Relaxed surfaces of LiPbInO4 (Imma)

Miller indices refer to the conventional cell with roughly a = 6.5 Å, b = 6.6 Å, c = 9.2 Å. A slab's termination, or an adsorbate's site, needn't be the most stable one. Unless it was free, the lattice is the bulk crystal's, which may come from another functional.

A (110) slab (12 In, 12 Li, 48 O and 12 Pb atoms), relaxed in r2SCAN with the first 30 atoms held:
84
Lattice="6.4435 0 0 -0.071 12.8869 0 0 0 28.1237" pbc="T T F"
Li 3.186 1.552 11.778
Li 3.151 7.995 11.778
O 0.019 3.342 12.818
O 0 6.307 12.843
O -0.016 9.785 12.818
O -0.036 12.751 12.843
Pb 1.617 4.8 12.92
In 4.839 4.8 12.92
Pb 1.581 11.244 12.92
In 4.803 11.244 12.92
O 3.234 3.293 12.997
O 3.214 6.259 13.022
O 3.198 9.737 12.997
O 3.179 12.702 13.022
Li 0.083 1.605 14.062
Li 0.047 8.049 14.062
O 1.753 4.766 15.127
O 4.719 4.763 15.102
O 1.718 11.209 15.127
O 4.683 11.206 15.102
Pb 3.269 3.157 15.204
In 3.251 6.379 15.204
Pb 3.234 9.6 15.204
In 3.216 12.822 15.204
O 4.785 1.548 15.281
O 1.819 1.551 15.306
O 1.784 7.995 15.306
O 4.749 7.992 15.281
Li 0.012 4.709 16.346
Li -0.024 11.152 16.346
Li 5.982 4.832 7.907
O 3.131 0.251 8.219
O 3.188 6.63 8.208
O 3.201 3.134 8.253
O 3.079 9.509 8.26
O 6.4 0.333 8.414
Pb 4.68 1.638 8.436
In 1.634 1.714 8.428
O 6.377 3.105 8.423
O 6.371 6.574 8.413
In 1.601 8.033 8.42
Pb 4.644 8.125 8.426
O 6.357 9.358 8.426
Li 3.106 11.306 9.219
Li 3.155 4.855 9.429
O 1.448 1.625 10.587
O 4.924 1.616 10.612
O 1.418 8.031 10.585
O 4.89 8.052 10.61
In -0.044 9.667 10.622
Pb -0.068 12.884 10.62
In 6.415 3.204 10.666
O 1.457 4.834 10.7
O 4.964 4.837 10.704
Pb 6.394 6.463 10.663
O 1.435 11.276 10.689
O 4.946 11.276 10.72
O 3.317 0.063 17.396
O 3.299 3.017 17.42
O 3.288 6.523 17.428
O 3.272 9.428 17.44
In 1.691 1.513 17.491
Pb 4.925 1.509 17.502
O 0.074 2.997 17.525
O 0.064 6.468 17.536
In 1.656 7.96 17.462
Pb 4.899 7.957 17.458
O 0.044 9.403 17.543
O 0.025 12.883 17.518
Li 3.319 4.604 18.81
Li 3.285 11.382 18.877
O 1.484 1.49 19.679
O 5.162 1.492 19.689
In 0.123 3.153 19.694
Pb 0.105 6.204 19.703
O 1.468 7.931 19.731
O 5.097 7.936 19.743
In 0.08 9.646 19.686
Pb 0.081 12.695 19.717
O 1.56 4.715 19.881
O 5.117 4.711 19.921
O 1.523 11.138 19.876
O 5.09 11.153 19.915
Li 3.276 7.864 20.239

A (011) slab (8 In, 8 Li, 32 O and 8 Pb atoms), relaxed in r2SCAN:
56
Lattice="6.4435 0 0 0.0945 11.1054 0 0 0 25.0213" pbc="T T F"
Pb 6.434 0.017 7.1
Li 6.456 7.435 8.442
Li 3.167 1.742 8.5
O 1.431 0.809 8.602
O 4.931 0.816 8.584
O 6.489 9.405 8.564
O 3.219 3.596 8.816
O 6.413 3.642 8.778
O 1.611 6.495 8.767
O 4.881 6.478 8.849
O 3.269 9.246 8.795
Pb 1.614 4.618 9.74
In 4.798 4.599 9.812
In 3.232 7.353 9.812
In 6.416 1.81 9.884
Pb 4.88 10.142 9.875
In 1.648 10.153 9.868
O 3.198 5.515 11.01
O 6.481 11.058 11.024
O 6.437 5.369 11.146
O 1.764 8.375 11.143
O 1.467 2.802 11.155
O 4.941 2.815 11.159
O 4.733 8.362 11.173
O 3.258 10.962 11.15
Li 3.197 1.872 11.905
Li 6.48 7.352 11.909
Pb 6.429 3.669 12.495
Pb 3.213 9.211 12.526
Li 3.161 5.527 13.112
Li 6.444 11.008 13.117
O 4.909 4.518 13.849
O 6.383 1.918 13.871
O 1.434 4.505 13.878
O 3.205 7.511 13.875
O 1.731 10.078 13.866
O 4.701 10.065 13.862
O 3.16 1.822 13.998
O 6.444 7.365 14.012
Pb 4.762 2.738 15.146
In 3.225 11.069 15.137
In 1.55 2.727 15.154
In 6.41 5.526 15.209
In 4.843 8.28 15.21
Pb 1.584 8.262 15.281
O 6.373 3.633 16.226
O 4.76 6.402 16.172
O 3.229 9.238 16.243
O 6.422 9.283 16.206
O 1.587 6.385 16.254
O 1.672 0.965 16.419
O 4.616 0.958 16.437
Li 6.38 0.032 16.522
O 3.152 3.475 16.457
Li 3.185 5.445 16.579
Pb 3.113 1.757 17.921

A (110) slab (6 In, 6 Li, 24 O and 6 Pb atoms), relaxed in r2SCAN with the first 14 atoms held:
42
Lattice="6.4435 0 0 0.0355 6.4434 0 0 0 27.0838" pbc="T T F"
O 1.687 1.779 11.803
O 1.707 4.745 11.778
In 0.083 3.286 11.88
Pb 3.305 3.286 11.88
O 4.902 1.828 11.982
O 4.922 4.793 11.957
Li 1.735 0.038 13.022
O 3.441 3.321 14.087
O 6.407 3.324 14.062
O 6.437 0.095 14.241
In 4.939 1.708 14.164
Pb 4.957 4.93 14.164
O 3.471 0.092 14.266
Li 1.7 3.378 15.306
O 4.854 1.41 7.191
O 4.864 5.005 7.227
O 1.636 1.398 7.383
O 1.654 5.095 7.406
In 3.34 6.437 7.384
Pb 6.413 6.425 7.361
Li 4.933 3.226 8.176
O 0.14 0.043 9.573
O 3.114 0.049 9.569
Pb 1.651 1.651 9.559
In 1.674 4.88 9.579
O 0.217 3.263 9.71
O 3.164 3.263 9.691
Li 4.847 0.113 10.655
Pb 0.152 0.129 16.404
In 3.345 0.127 16.412
O 4.978 1.569 16.418
O 1.775 5.109 16.517
O 4.999 5.098 16.451
O 1.757 1.618 16.551
Li 5.002 3.295 17.663
In 1.806 4.874 18.645
O 0.344 0.107 18.723
O 3.169 0.104 18.71
Pb 1.795 1.837 18.725
O 0.347 3.368 18.903
O 3.262 3.365 18.862
Li 4.972 0.016 19.165

A (001) slab (6 In, 6 Li, 24 O and 6 Pb atoms), relaxed in r2SCAN with the first 14 atoms held:
42
Lattice="6.3961 0 0 0 6.5258 0 0 0 26.9264" pbc="T T F"
Pb 3.198 0 11.825
Pb 3.198 3.263 11.825
O 1.706 4.894 11.754
O 4.69 4.894 11.754
O 1.706 1.631 11.897
O 4.69 1.631 11.897
Li 0 4.894 13.022
O 3.198 0.146 13.986
O 3.198 3.117 13.986
In 1.599 1.631 14.097
In 4.797 1.631 14.097
O 0 0.146 14.208
O 0 3.117 14.208
Li 3.198 4.894 15.173
O 1.426 1.631 7.165
O 4.97 1.631 7.165
O 1.388 4.894 7.329
O 5.008 4.894 7.329
Pb 0 0.057 7.362
Pb 0 3.206 7.362
Li 3.198 1.631 8.373
O 0 3.403 9.503
O 0 6.385 9.503
In 1.596 4.894 9.56
In 4.8 4.894 9.56
O 3.198 3.415 9.65
O 3.198 6.373 9.65
Li 0 1.631 10.666
O 1.462 1.631 16.333
O 4.934 1.631 16.333
Pb 0 3.279 16.359
O 1.48 4.894 16.397
O 4.916 4.894 16.397
Pb 0 6.51 16.359
Li 3.198 1.631 17.824
O 0 3.474 18.572
In 1.723 4.894 18.588
In 4.673 4.894 18.588
O 0 6.315 18.572
O 3.198 3.435 18.774
O 3.198 6.354 18.774
Li 0 1.631 19.09

A (121) slab (8 In, 8 Li, 32 O and 8 Pb atoms), relaxed in r2SCAN with the first 22 atoms held:
56
Lattice="6.4435 0 0 -3.21 10.6318 0 0 0 25.5152" pbc="T T F"
O -1.551 7.238 11.226
O 1.414 7.224 11.204
O 3.174 1.83 11.27
O -0.055 1.864 11.452
Li 3.222 3.927 11.622
In 1.569 0.503 11.986
Pb 4.791 0.503 11.986
Pb -0.036 5.818 11.986
Li 3.151 7.71 12.351
O -0.016 9.773 12.521
O 1.48 4.399 12.747
O 3.198 9.806 12.703
O 4.958 4.412 12.768
In -0.018 2.909 13.371
O 1.45 1.406 13.973
O 4.928 1.42 13.994
O 0 6.644 14.038
O 3.214 6.677 14.22
Li 0.047 8.74 14.39
Pb 0 0 14.755
In -1.605 5.316 14.755
Pb 1.617 5.316 14.755
O 4.539 5.214 7.213
In 3.458 3.734 7.999
O 1.869 2.441 8.33
O 4.758 2.187 8.528
O 0.032 7.629 8.704
O 3.17 7.68 8.726
Pb -1.654 6.356 8.967
Pb 3.173 1.029 9.206
Li 3.18 9.472 9.239
In 1.661 6.368 9.29
Li 0.036 2.877 9.384
O 3.166 4.933 9.759
O 0.002 5.013 9.914
O 1.428 10.17 10.013
O -1.497 10.25 9.97
In -0.084 8.681 10.579
Li 3.237 1.842 15.058
O 0.034 3.96 15.342
O 3.234 4.003 15.517
O -1.703 9.166 15.514
O 1.769 9.236 15.506
In 3.212 7.753 16.139
O 0.065 0.87 16.85
O 1.722 6.305 16.773
Li 0.645 2.78 16.883
O -1.836 6.116 16.927
O 3.254 0.878 16.996
Li 0.041 7.056 17.546
Pb -1.466 10.128 17.475
In 1.603 10.169 17.453
Pb 3.113 4.776 17.552
O 3.277 8.947 18.014
O 0.087 8.876 18.159
O 1.821 3.556 18.359

A (110) slab (12 In, 12 Li, 48 O and 12 Pb atoms), relaxed in r2SCAN:
84
Lattice="6.4435 0 0 0.071 12.8869 0 0 0 28.328" pbc="T T F"
O 4.868 1.413 7.305
O 4.911 11.434 7.342
O 1.648 1.406 7.427
O 1.701 11.523 7.448
In 3.385 12.873 7.443
Pb 6.464 12.86 7.417
Li 4.923 2.834 8.675
Li 4.957 10.041 8.691
O 3.093 6.479 9.448
O 0.21 6.478 9.491
O 0.15 0.037 9.62
O 3.131 0.044 9.619
Pb 1.662 1.648 9.599
O 3.14 3.305 9.644
Pb 1.661 7.991 9.644
In 1.725 11.31 9.624
O 0.228 3.293 9.665
In 1.648 4.956 9.651
O 0.271 9.672 9.683
O 3.178 9.662 9.666
Li 4.901 6.534 10.554
Li 4.852 0.092 10.802
O 1.688 1.812 11.803
O 1.702 4.757 11.814
O 1.719 8.217 11.835
O 1.748 11.164 11.803
In 0.084 3.303 11.878
Pb 3.301 3.31 11.877
O 4.922 4.795 11.948
In 0.127 9.717 11.898
Pb 3.337 9.702 11.894
O 4.902 1.849 11.958
O 4.946 8.272 11.986
O 4.961 11.213 11.95
Li 1.736 0.037 13.011
Li 1.769 6.487 13.039
O 3.443 3.323 14.083
O 6.402 3.323 14.059
O 3.485 9.759 14.106
O 6.44 9.766 14.083
O 3.473 0.093 14.244
O 6.429 0.1 14.222
In 4.935 1.713 14.152
Pb 4.957 4.93 14.164
O 6.471 6.536 14.245
In 4.979 8.146 14.176
Pb 4.992 11.373 14.164
O 3.512 6.536 14.269
Li 1.701 3.372 15.289
Li 1.734 9.822 15.317
O 4.968 1.587 16.342
In 3.343 0.142 16.43
Pb 0.133 0.157 16.433
O 4.992 5.065 16.38
In 3.386 6.557 16.45
O 5.012 8.01 16.37
O 5.024 11.533 16.378
O 1.751 1.642 16.493
O 1.768 5.102 16.514
Pb 0.169 6.549 16.451
O 1.783 8.047 16.525
O 1.793 11.582 16.525
Li 5.061 9.767 17.526
Li 5.013 3.325 17.774
O 3.199 0.187 18.645
O 0.292 0.197 18.662
Pb 1.809 1.868 18.684
In 1.822 4.903 18.677
O 0.33 6.554 18.684
O 3.242 6.566 18.663
Pb 1.808 8.212 18.729
O 0.339 9.815 18.708
O 3.32 9.822 18.707
In 1.816 11.436 18.704
O 3.26 3.382 18.837
O 0.377 3.38 18.88
Li 5.028 12.705 19.637
Li 4.99 7.025 19.653
O 1.822 8.454 20.901
In 0.157 9.873 20.885
Pb 3.52 9.886 20.911
O 1.841 11.223 20.88
O 5.046 8.446 21.023
O 5.073 11.312 20.986
